Relaxed structures from a DFT study of these cases:
- N on O's site with added H near the interface of amorphous Al2O3 on bixbyite In2O3(001)
- N on O's site near the interface of amorphous Al2O3 on bixbyite In2O3(001)

They can include metastable forms and reference structures, such as a clean host or a free molecule. Learned potentials proposed many of the starting structures, and made any amorphous part.

A periodic cell (Al44HIn48NO137, charge +1, net moment 1 μB), relaxed in r2SCAN:
231
Lattice="10.1571 0 0 0 10.1571 0 0 0 26.5713" pbc="T T T"
O 6.558 4.002 0.132
O 1.967 4.537 0.199
O 3.873 9.415 0.322
In 2.658 7.712 0.891
In 0.092 4.952 0.994
In 0.209 9.791 1.037
In 7.886 2.664 1.122
In 7.584 7.716 1.106
In 5.272 0.535 1.231
In 2.712 2.797 1.166
In 5.284 5.386 1.152
O 9.317 1.206 2.087
O 1.184 6.399 2.125
O 6.306 9.071 2.113
O 4.193 4.01 2.238
O 3.982 6.757 2.287
O 9.062 8.627 2.439
O 1.716 9.127 2.391
O 3.649 1.317 2.517
O 8.777 4.117 2.469
O 6.751 6.293 2.47
O 6.502 1.707 2.616
O 1.397 3.592 2.657
In 7.824 0.092 3.297
In 2.647 5.215 3.288
In 9.989 2.643 3.635
In 0.483 7.749 3.602
In 5.501 7.729 3.604
In 4.916 2.649 3.725
In 2.662 0.115 3.946
In 7.787 5.211 3.989
O 4.002 8.678 4.736
O 1.35 1.679 4.841
O 6.445 3.673 4.785
O 9.079 6.821 4.753
O 6.782 9.178 4.832
O 8.745 1.255 4.851
O 3.667 4.12 4.943
O 1.726 6.332 4.872
O 4.113 1.278 5.227
O 6.33 6.44 5.188
O 1.253 9.072 5.2
O 9.215 4.016 5.261
In 0.141 0.452 6.205
In 2.734 2.592 6.219
In 7.731 2.662 6.191
In 5.248 4.931 6.173
In 0.103 5.702 6.17
In 2.69 7.743 6.199
In 7.735 7.788 6.184
In 5.23 9.93 6.184
H 0.277 3.45 6.422
O 0.953 3.838 7.022
O 6.317 1.347 7.167
O 4.136 6.416 7.205
O 9.187 9.089 7.176
O 6.747 4.135 7.522
O 8.71 6.369 7.537
O 3.633 9.172 7.534
O 1.675 1.235 7.603
O 9.088 1.714 7.618
O 6.41 8.745 7.615
O 1.347 6.71 7.657
N 3.842 3.592 7.79
In 7.739 0.158 8.405
In 2.727 5.291 8.528
In 0.443 2.604 8.843
In 5.569 2.702 8.783
In 4.881 7.811 8.771
In 9.944 7.773 8.775
In 2.673 0.142 9.11
In 7.747 5.248 9.081
O 6.421 6.834 9.843
O 6.777 1.289 9.933
O 3.986 1.734 9.926
O 9.084 3.657 9.867
O 1.648 4.111 9.921
O 1.328 8.736 9.882
O 8.721 9.216 9.937
O 3.652 6.426 10.007
O 6.362 4.078 10.3
O 9.179 6.429 10.316
O 4.09 9.166 10.319
O 1.251 1.338 10.39
In 5.183 0.546 11.34
In 7.771 2.725 11.294
In 0.118 4.89 11.308
In 5.266 5.622 11.313
In 2.686 7.847 11.336
In 7.725 7.801 11.297
In 0.108 9.981 11.331
In 2.67 2.689 11.353
O 4.119 4.056 12.158
O 6.281 9.149 12.231
O 1.228 6.442 12.33
O 9.17 1.381 12.374
O 6.405 1.835 12.625
O 6.809 6.379 12.624
O 1.347 3.666 12.735
O 8.747 4.133 12.655
O 4.03 6.892 12.706
O 9.095 8.761 12.659
O 1.681 9.207 12.67
O 3.613 1.329 12.847
In 7.668 0.151 13.434
In 2.72 5.29 13.391
In 0.414 7.739 13.831
In 4.92 2.773 13.855
In 9.982 2.752 13.935
In 5.503 7.768 13.958
In 7.882 5.331 14.183
In 2.543 0.104 14.296
O 3.848 4.306 14.817
O 8.929 6.999 14.905
O 6.976 8.982 14.878
O 4.148 9.088 15.01
O 1.065 1.464 15.103
O 6.725 3.6 15.074
O 8.68 1.151 15.193
O 5.803 1.282 15.175
O 2.108 6.331 15.232
O 6.103 6.169 15.271
O 9.368 4.193 15.369
O 1.103 8.956 15.437
Al 7.256 2.031 15.784
Al 8.001 8.107 15.945
Al 4.766 0.207 16.072
Al 10.137 0.213 16.107
O 3.339 1.224 16.296
Al 6.022 4.747 16.259
Al 3.094 4.983 16.294
O 1.639 3.933 16.452
Al 1.723 7.36 16.671
Al 1.907 2.145 16.77
Al 0.08 4.809 16.766
O 9.128 9.092 16.922
O 4.635 4.103 17.147
O 0.182 6.54 17.247
O 7.047 7.639 17.342
O 7.479 4.891 17.374
O 0.608 1.127 17.55
O 7.329 2.107 17.544
O 5.642 9.988 17.518
O 3.035 6.258 17.584
O 1.446 8.585 17.986
Al 9.849 8.139 18.339
Al 8.024 3.505 18.427
O 9.793 3.987 18.381
Al 7.475 6.324 18.386
O 2.42 2.826 18.526
Al 5.872 8.431 18.474
Al 4.146 3.233 18.597
Al 6.529 0.874 18.702
O 4.186 8.222 18.94
O 5.957 6.511 19.23
Al 0.729 0.722 19.288
Al 3.787 6.421 19.297
Al 2.582 8.769 19.299
O 5.001 1.831 19.373
O 8.782 6.974 19.422
Al 1.095 3.598 19.482
O 6.831 9.431 19.563
O 9.735 9.524 19.623
O 6.904 3.935 19.699
O 4.202 4.592 19.704
O 2.427 0.293 19.777
O 7.703 1.468 20.015
O 2.187 7.259 20.105
O 0.272 2.187 20.213
O 1.821 4.727 20.638
Al 5.902 5.294 20.598
Al 8.219 9.874 20.654
Al 3.937 1.017 20.768
Al 6.5 2.576 20.908
O 4.378 6.355 21.19
Al 8.503 6.832 21.231
Al 1.553 6.322 21.442
O 3.096 2.436 21.53
Al 3.627 4.228 21.496
Al 9.322 2.295 21.649
O 5.557 1.217 21.724
O 7.257 5.726 21.686
O 5.443 3.936 21.776
O 7.856 8.412 21.787
O 3.736 9.488 21.761
O 9.999 6.175 21.945
O 9.147 0.554 22.033
O 7.791 2.995 22.076
Al 4.003 7.731 22.21
O 0.227 3.4 22.589
O 2.359 7.306 22.741
O 1.474 0.941 22.946
Al 1.911 2.809 22.928
Al 6.909 4.232 23.069
O 2.822 4.469 23.085
Al 2.925 10.144 23.18
Al 6.926 8.308 23.34
Al 10.149 0.05 23.394
Al 9.946 4.987 23.362
Al 5.715 1.181 23.47
O 5.209 7.757 23.518
O 0.109 8.539 23.921
O 6.884 10.022 23.984
O 4.091 0.909 24.112
O 8.417 4.69 24.119
O 6.098 5.385 24.147
O 6.163 2.724 24.153
O 7.945 7.373 24.407
O 0.877 5.844 24.495
Al 1.746 7.636 24.465
O 2.511 9.285 24.608
O 1.713 3.006 24.703
O 9.482 1.013 24.785
Al 4.854 6.38 24.89
Al 2.427 4.785 25.026
Al 7.487 5.79 25.23
O 3.143 6.771 25.339
Al 7.911 0.332 25.375
Al 9.447 7.757 25.368
Al 0.463 2.177 25.599
Al 5.334 3.223 25.62
O 4.22 4.604 25.581
Al 3.219 0.416 25.73
O 6.054 6.748 26.268
O 0.879 8.033 26.295
O 8.606 9.123 26.295
O 4.236 1.958 26.427
O 1.584 1.083 26.549
O 6.932 1.162 26.514
O 8.802 6.318 26.503
O 9.595 3.179 26.559

A periodic cell (Al44HIn48NO137, charge +1, net moment 1 μB), relaxed in r2SCAN:
231
Lattice="10.1571 0 0 0 10.1571 0 0 0 26.5713" pbc="T T T"
O 6.573 4.013 0.114
O 1.974 4.534 0.194
O 3.881 9.416 0.321
In 2.662 7.721 0.899
In 0.102 4.952 0.992
In 7.895 2.669 1.118
In 7.595 7.716 1.111
In 0.218 9.789 1.05
In 5.279 0.537 1.233
In 2.723 2.797 1.165
In 5.304 5.387 1.159
O 9.325 1.209 2.082
O 1.191 6.408 2.116
O 6.314 9.073 2.11
O 4.21 4.005 2.222
O 3.996 6.762 2.285
O 9.07 8.622 2.448
O 1.724 9.127 2.401
O 3.66 1.317 2.522
O 8.784 4.124 2.451
O 6.765 6.297 2.474
O 6.511 1.71 2.615
O 1.408 3.602 2.644
In 7.834 0.094 3.293
In 2.658 5.226 3.271
In 10.004 2.66 3.633
In 0.487 7.738 3.622
In 5.508 7.737 3.607
In 4.92 2.649 3.732
In 2.663 0.134 3.958
In 7.812 5.22 3.99
O 4.009 8.693 4.74
O 8.766 1.248 4.839
O 1.358 1.697 4.826
O 6.454 3.674 4.784
O 9.113 6.797 4.788
O 6.791 9.182 4.831
O 3.677 4.144 4.906
O 1.734 6.323 4.863
O 9.219 4.02 5.218
O 6.337 6.449 5.184
O 1.255 9.094 5.198
O 4.095 1.316 5.262
In 5.254 4.931 6.146
In 0.152 0.483 6.196
In 2.676 2.711 6.195
In 7.805 2.681 6.155
In 0.15 5.571 6.2
In 2.674 7.74 6.179
In 7.76 7.78 6.171
In 5.228 9.946 6.17
O 6.385 1.343 7.13
O 1.223 4.037 7.218
O 4.116 6.381 7.194
O 9.183 9.113 7.17
O 6.816 4.173 7.487
O 8.725 6.365 7.541
O 3.625 9.16 7.533
O 1.696 1.279 7.584
O 9.094 1.721 7.637
O 1.338 6.813 7.641
O 6.397 8.739 7.603
N 3.966 3.586 7.816
In 7.745 0.142 8.384
In 2.643 5.254 8.467
In 5.741 2.726 8.692
In 4.857 7.794 8.739
In 9.927 7.773 8.746
In 0.458 2.702 8.761
In 2.569 0.078 9.058
In 7.761 5.275 9.083
H 3.52 2.565 9.217
O 3.833 1.83 9.794
O 6.393 6.834 9.844
O 6.7 1.263 9.933
O 9.083 3.665 9.872
O 1.289 8.725 9.904
O 8.691 9.213 9.938
O 1.681 4.104 10.029
O 3.61 6.442 9.967
O 6.376 4.073 10.291
O 9.175 6.438 10.331
O 4.051 9.255 10.311
O 1.212 1.343 10.365
In 7.771 2.723 11.293
In 0.105 4.892 11.325
In 5.223 5.603 11.276
In 2.671 7.846 11.325
In 7.713 7.781 11.297
In 0.079 9.986 11.32
In 5.197 0.51 11.374
In 2.55 2.658 11.463
O 4.088 4.027 12.149
O 6.276 9.119 12.25
O 1.218 6.442 12.342
O 9.147 1.377 12.383
O 6.392 1.823 12.614
O 6.779 6.353 12.614
O 8.729 4.124 12.663
O 4.018 6.886 12.685
O 9.08 8.758 12.659
O 1.666 9.21 12.667
O 3.617 1.302 12.803
O 1.308 3.678 12.825
In 7.665 0.132 13.448
In 2.713 5.298 13.4
In 4.917 2.777 13.846
In 0.398 7.739 13.828
In 9.939 2.741 13.973
In 5.496 7.743 13.954
In 7.861 5.327 14.181
In 2.529 0.081 14.302
O 3.837 4.293 14.815
O 8.914 6.992 14.9
O 6.962 8.968 14.887
O 4.145 9.076 14.993
O 1.051 1.444 15.101
O 6.707 3.589 15.072
O 8.665 1.144 15.2
O 5.791 1.27 15.157
O 2.115 6.322 15.241
O 6.089 6.155 15.275
O 9.335 4.187 15.388
O 1.094 8.94 15.44
Al 7.236 2.021 15.787
Al 7.992 8.095 15.951
Al 4.763 0.19 16.064
Al 10.133 0.196 16.116
O 3.328 1.205 16.274
Al 6.015 4.736 16.269
Al 3.084 4.967 16.298
O 1.623 3.919 16.444
Al 1.716 7.339 16.682
Al 1.902 2.133 16.77
Al 0.066 4.795 16.775
O 9.12 9.081 16.924
O 4.625 4.087 17.146
O 0.17 6.527 17.246
O 7.042 7.624 17.346
O 7.468 4.879 17.381
O 7.309 2.099 17.543
O 5.635 9.975 17.512
O 0.604 1.114 17.552
O 3.021 6.236 17.594
O 1.437 8.57 17.989
Al 9.841 8.13 18.346
Al 8.014 3.489 18.434
O 9.784 3.973 18.385
Al 7.471 6.311 18.394
O 2.414 2.818 18.519
Al 5.865 8.416 18.478
Al 4.14 3.225 18.603
Al 6.515 0.864 18.704
O 4.176 8.21 18.933
O 5.952 6.506 19.233
Al 0.723 0.714 19.293
Al 3.774 6.411 19.306
Al 2.575 8.76 19.304
O 4.988 1.816 19.369
O 8.779 6.966 19.425
Al 1.09 3.59 19.484
O 6.821 9.424 19.564
O 9.726 9.518 19.623
O 6.893 3.928 19.699
O 4.199 4.585 19.706
O 2.42 0.284 19.776
O 7.695 1.463 20.007
O 2.18 7.251 20.111
O 0.269 2.18 20.215
O 1.818 4.722 20.63
Al 5.898 5.291 20.603
Al 8.211 9.87 20.656
Al 3.935 1.008 20.771
Al 6.501 2.573 20.913
O 4.375 6.352 21.19
Al 8.505 6.827 21.238
O 3.095 2.43 21.526
Al 3.627 4.219 21.497
Al 1.556 6.311 21.454
O 5.559 1.212 21.723
Al 9.326 2.291 21.659
O 7.258 5.72 21.683
O 5.442 3.931 21.778
O 7.853 8.408 21.787
O 3.735 9.484 21.758
O 10.001 6.168 21.949
O 9.145 0.55 22.032
O 7.794 2.993 22.073
Al 4.004 7.727 22.216
O 0.229 3.396 22.591
O 2.36 7.306 22.745
O 1.473 0.935 22.938
Al 1.912 2.804 22.929
Al 6.912 4.228 23.074
O 2.813 4.471 23.074
Al 2.924 10.14 23.181
Al 6.928 8.305 23.347
Al 10.149 0.045 23.394
Al 9.948 4.982 23.369
Al 5.717 1.177 23.472
O 5.211 7.758 23.518
O 0.111 8.534 23.919
O 6.888 10.021 23.986
O 4.092 0.908 24.107
O 6.166 2.723 24.148
O 8.418 4.685 24.12
O 6.103 5.389 24.141
O 7.948 7.368 24.409
O 0.881 5.84 24.496
Al 1.749 7.636 24.474
O 2.512 9.285 24.61
O 1.722 2.999 24.701
O 9.487 1.012 24.782
Al 4.856 6.373 24.895
Al 2.432 4.784 25.026
Al 7.488 5.782 25.238
O 3.147 6.769 25.339
Al 7.917 0.333 25.378
Al 9.448 7.757 25.371
Al 0.471 2.173 25.6
Al 5.341 3.223 25.618
O 4.224 4.6 25.564
Al 3.224 0.416 25.731
O 6.058 6.747 26.269
O 0.884 8.033 26.291
O 8.612 9.124 26.298
O 4.244 1.957 26.423
O 1.592 1.081 26.55
O 6.936 1.169 26.509
O 9.602 3.181 26.549
O 8.807 6.319 26.503

A periodic cell (Al44HIn48NO137, charge +1, net moment 1 μB), relaxed in r2SCAN:
231
Lattice="10.1571 0 0 0 10.1571 0 0 0 26.5713" pbc="T T T"
O 6.557 3.999 0.132
O 1.964 4.536 0.194
O 3.871 9.411 0.316
In 2.653 7.715 0.893
In 0.091 4.946 0.991
In 0.207 9.787 1.047
In 7.888 2.658 1.119
In 7.582 7.707 1.113
In 5.274 0.526 1.219
In 2.708 2.799 1.16
In 5.29 5.381 1.161
O 9.315 1.202 2.091
O 1.181 6.4 2.122
O 6.301 9.063 2.113
O 4.192 4.006 2.232
O 3.984 6.761 2.289
O 9.055 8.616 2.448
O 1.714 9.121 2.398
O 3.646 1.309 2.506
O 8.775 4.118 2.452
O 6.748 6.292 2.498
O 6.498 1.691 2.607
O 1.399 3.601 2.653
In 7.822 0.085 3.3
In 2.646 5.23 3.282
In 9.988 2.655 3.641
In 0.469 7.729 3.611
In 5.491 7.733 3.609
In 4.906 2.627 3.709
In 2.646 0.143 3.946
In 7.805 5.205 3.994
O 8.745 1.24 4.849
O 1.346 1.698 4.828
O 6.471 3.626 4.755
O 9.098 6.783 4.784
O 3.993 8.692 4.759
O 6.778 9.158 4.835
O 3.671 4.132 4.914
O 1.732 6.343 4.882
O 4.081 1.317 5.248
O 9.199 4.01 5.229
O 6.29 6.426 5.237
O 1.211 9.113 5.173
In 5.286 4.76 6.149
In 0.137 0.493 6.21
In 2.656 2.688 6.224
In 7.792 2.657 6.195
In 0.149 5.554 6.199
In 2.59 7.837 6.197
In 7.782 7.779 6.182
In 5.224 9.97 6.181
H 5.012 7.009 6.417
O 4.35 6.59 7.01
O 6.335 1.354 7.166
O 1.188 4.018 7.228
O 9.194 9.099 7.175
O 6.795 4.121 7.517
O 8.752 6.353 7.544
O 1.688 1.263 7.583
O 9.091 1.705 7.639
O 6.401 8.736 7.599
O 3.628 9.192 7.551
O 1.402 6.787 7.651
N 3.956 3.682 7.754
In 7.741 0.154 8.404
In 2.591 5.196 8.515
In 0.451 2.675 8.784
In 5.576 2.694 8.798
In 9.95 7.775 8.766
In 4.882 7.886 8.836
In 2.65 0.175 9.114
In 7.762 5.257 9.086
O 6.413 6.84 9.844
O 6.769 1.279 9.938
O 3.975 1.744 9.934
O 9.084 3.667 9.868
O 3.629 6.428 9.883
O 1.314 8.754 9.881
O 8.71 9.208 9.934
O 1.654 4.111 10.037
O 6.372 4.082 10.294
O 9.184 6.435 10.327
O 4.058 9.186 10.349
O 1.223 1.359 10.363
In 7.775 2.72 11.29
In 0.101 4.885 11.34
In 5.244 5.613 11.279
In 2.652 7.828 11.307
In 7.724 7.797 11.303
In 0.097 9.996 11.321
In 5.17 0.559 11.355
In 2.644 2.676 11.38
O 4.113 4.053 12.156
O 6.271 9.15 12.226
O 1.22 6.442 12.335
O 9.162 1.383 12.38
O 6.401 1.841 12.624
O 6.791 6.372 12.614
O 8.732 4.127 12.664
O 4.019 6.883 12.654
O 9.087 8.769 12.657
O 1.671 9.207 12.661
O 1.34 3.662 12.786
O 3.607 1.329 12.857
In 7.657 0.151 13.435
In 2.716 5.287 13.393
In 0.403 7.747 13.825
In 4.918 2.779 13.856
In 5.493 7.76 13.935
In 9.969 2.745 13.955
In 7.867 5.331 14.182
In 2.533 0.094 14.294
O 3.856 4.315 14.82
O 8.92 6.998 14.898
O 6.964 8.975 14.872
O 4.144 9.079 14.996
O 1.056 1.451 15.109
O 6.714 3.598 15.075
O 8.671 1.148 15.196
O 5.798 1.278 15.17
O 2.11 6.327 15.232
O 6.093 6.17 15.266
O 9.35 4.19 15.379
O 1.097 8.946 15.439
Al 7.247 2.029 15.786
Al 7.988 8.102 15.941
Al 4.763 0.196 16.064
Al 10.13 0.205 16.111
O 3.333 1.212 16.292
Al 6.007 4.747 16.256
Al 3.087 4.979 16.296
O 1.632 3.925 16.447
Al 1.716 7.355 16.669
Al 1.902 2.135 16.77
Al 0.074 4.803 16.768
O 9.118 9.085 16.919
O 4.626 4.098 17.149
O 0.175 6.534 17.244
O 7.038 7.634 17.34
O 7.465 4.888 17.374
O 7.319 2.104 17.545
O 5.636 9.983 17.514
O 0.601 1.12 17.553
O 3.026 6.251 17.587
O 1.437 8.579 17.986
Al 9.84 8.134 18.337
Al 8.015 3.503 18.425
O 9.785 3.983 18.382
Al 7.465 6.32 18.385
O 2.412 2.821 18.524
Al 5.864 8.427 18.472
Al 4.139 3.228 18.599
Al 6.521 0.869 18.701
O 4.178 8.217 18.937
O 5.948 6.507 19.23
Al 0.721 0.717 19.29
Al 3.78 6.416 19.298
Al 2.574 8.764 19.298
O 4.993 1.824 19.373
O 8.774 6.969 19.42
Al 1.088 3.593 19.482
O 6.822 9.427 19.562
O 9.726 9.518 19.623
O 6.898 3.93 19.7
O 4.196 4.588 19.706
O 2.419 0.287 19.779
O 7.695 1.462 20.015
O 2.181 7.254 20.106
O 0.266 2.183 20.214
O 1.814 4.722 20.637
Al 5.896 5.29 20.598
Al 8.21 9.87 20.653
Al 3.932 1.012 20.768
Al 6.496 2.572 20.909
O 4.372 6.351 21.191
Al 8.498 6.827 21.23
Al 1.548 6.317 21.443
O 3.091 2.432 21.529
Al 3.622 4.224 21.497
O 5.552 1.213 21.724
Al 9.317 2.29 21.652
O 7.251 5.723 21.686
O 5.438 3.932 21.777
O 7.849 8.407 21.786
O 3.733 9.483 21.761
O 9.994 6.171 21.945
O 9.142 0.549 22.032
O 7.787 2.992 22.076
Al 3.999 7.726 22.212
O 0.223 3.394 22.592
O 2.354 7.302 22.742
O 1.469 0.935 22.942
Al 1.907 2.803 22.927
Al 6.904 4.23 23.07
O 2.815 4.465 23.084
Al 2.921 10.139 23.179
Al 6.921 8.304 23.341
Al 10.145 0.043 23.392
Al 9.942 4.983 23.362
Al 5.711 1.178 23.471
O 5.204 7.753 23.52
O 0.104 8.532 23.921
O 6.88 10.018 23.984
O 4.087 0.904 24.111
O 8.413 4.688 24.119
O 6.095 5.384 24.149
O 6.158 2.723 24.152
O 7.939 7.372 24.412
O 0.874 5.839 24.494
Al 1.742 7.632 24.467
O 2.503 9.283 24.608
O 1.714 2.997 24.703
O 9.48 1.006 24.783
Al 4.849 6.375 24.895
Al 2.425 4.781 25.023
Al 7.484 5.786 25.232
O 3.139 6.77 25.341
Al 7.911 0.326 25.374
Al 9.442 7.756 25.372
Al 0.462 2.169 25.596
Al 5.331 3.221 25.62
O 4.217 4.602 25.578
Al 3.213 0.414 25.728
O 6.052 6.743 26.277
O 0.874 8.03 26.296
O 8.603 9.12 26.302
O 4.233 1.956 26.424
O 6.93 1.16 26.507
O 8.797 6.315 26.506
O 1.582 1.079 26.551
O 9.595 3.173 26.552

A periodic cell (Al44HIn48NO137, charge +1, net moment 1 μB), relaxed in r2SCAN:
231
Lattice="10.1571 0 0 0 10.1571 0 0 0 26.5713" pbc="T T T"
O 6.563 4.005 0.118
O 1.964 4.54 0.193
O 3.87 9.411 0.317
In 2.649 7.717 0.892
In 0.086 4.943 0.987
In 0.206 9.782 1.045
In 7.883 2.66 1.117
In 5.283 5.382 1.147
In 7.579 7.705 1.107
In 5.267 0.531 1.228
In 2.706 2.792 1.15
O 9.311 1.2 2.081
O 1.163 6.405 2.113
O 6.299 9.064 2.11
O 4.191 3.999 2.209
O 3.978 6.758 2.28
O 9.053 8.61 2.448
O 1.708 9.119 2.398
O 3.641 1.309 2.511
O 8.765 4.112 2.462
O 6.742 6.291 2.478
O 6.497 1.703 2.618
O 1.379 3.594 2.626
In 2.626 5.224 3.247
In 7.82 0.079 3.281
In 9.991 2.649 3.635
In 0.471 7.732 3.624
In 5.489 7.734 3.609
In 4.893 2.638 3.714
In 2.649 0.127 3.952
In 7.788 5.21 3.988
O 3.995 8.692 4.739
O 8.76 1.216 4.831
O 1.346 1.691 4.823
O 6.408 3.659 4.807
O 9.097 6.787 4.801
O 6.772 9.187 4.837
O 3.615 4.121 4.862
O 1.726 6.328 4.859
O 9.168 4.008 5.243
O 6.325 6.434 5.195
O 1.239 9.091 5.194
O 4.087 1.31 5.253
In 7.766 2.6 6.125
In 5.144 4.937 6.09
In 0.161 0.476 6.211
In 2.672 2.687 6.21
In 0.16 5.559 6.193
In 2.653 7.761 6.192
In 7.753 7.8 6.175
In 5.213 9.956 6.187
H 7.556 5.027 6.986
O 6.332 1.406 7.186
O 1.23 4.027 7.203
O 4.101 6.411 7.176
O 9.18 9.102 7.177
O 6.937 4.368 7.374
O 8.684 6.315 7.545
O 3.627 9.179 7.534
O 1.704 1.268 7.583
O 9.091 1.723 7.617
O 1.319 6.8 7.638
O 6.401 8.763 7.609
N 4.025 3.657 7.739
In 7.749 0.163 8.405
In 2.655 5.238 8.465
In 4.857 7.796 8.749
In 5.523 2.635 8.84
In 0.472 2.698 8.76
In 9.947 7.788 8.759
In 2.647 0.144 9.105
In 7.797 5.301 9.239
O 6.767 1.268 9.947
O 9.097 3.672 9.879
O 6.411 6.851 9.86
O 1.316 8.754 9.89
O 8.711 9.214 9.937
O 3.959 1.709 9.951
O 1.676 4.125 10.006
O 3.624 6.407 9.96
O 6.361 4.064 10.242
O 4.08 9.154 10.313
O 1.217 1.365 10.351
O 9.219 6.468 10.364
In 7.784 2.706 11.291
In 0.145 4.882 11.342
In 5.229 5.618 11.286
In 2.672 7.831 11.314
In 7.716 7.825 11.319
In 0.107 10.001 11.321
In 5.154 0.522 11.366
In 2.641 2.68 11.368
O 4.125 4.042 12.157
O 6.267 9.145 12.254
O 9.165 1.384 12.385
O 1.234 6.442 12.351
O 6.398 1.834 12.615
O 8.743 4.128 12.65
O 6.799 6.359 12.602
O 4.025 6.887 12.689
O 9.089 8.783 12.664
O 1.678 9.208 12.662
O 1.353 3.66 12.786
O 3.606 1.323 12.854
In 7.657 0.156 13.45
In 2.728 5.288 13.403
In 0.406 7.75 13.824
In 4.92 2.771 13.853
In 9.977 2.745 13.954
In 5.495 7.756 13.956
In 7.875 5.327 14.175
In 2.537 0.092 14.297
O 3.863 4.307 14.825
O 8.925 6.995 14.894
O 6.97 8.971 14.881
O 4.146 9.08 15.007
O 1.061 1.45 15.11
O 6.721 3.593 15.073
O 8.677 1.148 15.201
O 5.806 1.271 15.166
O 2.123 6.321 15.242
O 6.106 6.163 15.266
O 9.357 4.191 15.372
O 1.101 8.945 15.439
Al 7.251 2.027 15.789
Al 7.997 8.096 15.944
Al 4.767 0.198 16.068
Al 10.136 0.202 16.113
O 3.341 1.218 16.292
Al 6.016 4.741 16.256
Al 3.093 4.975 16.301
O 1.635 3.923 16.447
Al 1.722 7.349 16.675
Al 1.907 2.135 16.772
Al 0.077 4.8 16.767
O 9.124 9.081 16.921
O 4.635 4.096 17.152
O 0.178 6.531 17.244
O 7.043 7.63 17.342
O 7.472 4.884 17.374
O 7.322 2.102 17.546
O 5.641 9.981 17.516
O 0.607 1.117 17.554
O 3.03 6.245 17.595
O 1.442 8.575 17.987
Al 9.845 8.131 18.34
Al 8.019 3.499 18.428
O 9.79 3.979 18.38
Al 7.47 6.315 18.387
O 2.417 2.82 18.524
Al 5.868 8.423 18.474
Al 4.144 3.227 18.6
Al 6.524 0.867 18.703
O 4.182 8.215 18.939
O 5.952 6.505 19.231
Al 0.725 0.715 19.291
Al 3.783 6.414 19.302
Al 2.578 8.763 19.3
O 4.997 1.822 19.373
O 8.778 6.966 19.421
Al 1.092 3.591 19.482
O 6.826 9.424 19.563
O 9.73 9.516 19.624
O 6.9 3.928 19.699
O 4.2 4.585 19.707
O 2.423 0.286 19.777
O 7.699 1.46 20.014
O 2.183 7.253 20.107
O 0.269 2.181 20.213
O 1.818 4.721 20.636
Al 5.898 5.288 20.599
Al 8.213 9.868 20.654
Al 3.934 1.01 20.769
Al 6.498 2.57 20.909
O 4.375 6.35 21.191
Al 8.5 6.826 21.231
Al 1.55 6.314 21.444
O 3.093 2.429 21.53
Al 3.624 4.221 21.497
O 5.556 1.21 21.723
Al 9.32 2.289 21.651
O 7.254 5.72 21.685
O 5.44 3.929 21.777
O 7.852 8.405 21.786
O 3.733 9.482 21.759
O 9.996 6.168 21.944
O 9.143 0.548 22.032
O 7.789 2.99 22.075
Al 4 7.726 22.21
O 0.224 3.394 22.589
O 2.355 7.302 22.74
O 1.468 0.935 22.943
Al 1.908 2.803 22.929
Al 6.907 4.226 23.069
O 2.815 4.465 23.082
Al 2.92 10.139 23.177
Al 6.923 8.301 23.341
Al 10.144 0.042 23.393
Al 9.942 4.981 23.362
Al 5.712 1.174 23.47
O 5.205 7.753 23.517
O 0.103 8.532 23.918
O 6.881 10.015 23.985
O 4.087 0.903 24.108
O 6.16 2.718 24.15
O 8.413 4.683 24.118
O 6.094 5.381 24.143
O 7.94 7.365 24.408
O 0.871 5.84 24.492
Al 1.741 7.632 24.465
O 2.505 9.28 24.605
O 1.711 3 24.703
O 9.478 1.005 24.783
Al 4.85 6.375 24.888
Al 2.425 4.785 25.023
Al 7.482 5.779 25.233
O 3.139 6.766 25.334
Al 7.908 0.324 25.377
Al 9.442 7.75 25.368
Al 0.459 2.169 25.595
Al 5.332 3.221 25.615
O 4.218 4.6 25.574
Al 3.215 0.411 25.726
O 6.05 6.745 26.267
O 0.875 8.03 26.29
O 8.602 9.116 26.299
O 4.236 1.953 26.42
O 1.582 1.077 26.546
O 6.928 1.156 26.513
O 8.796 6.312 26.503
O 9.591 3.173 26.551
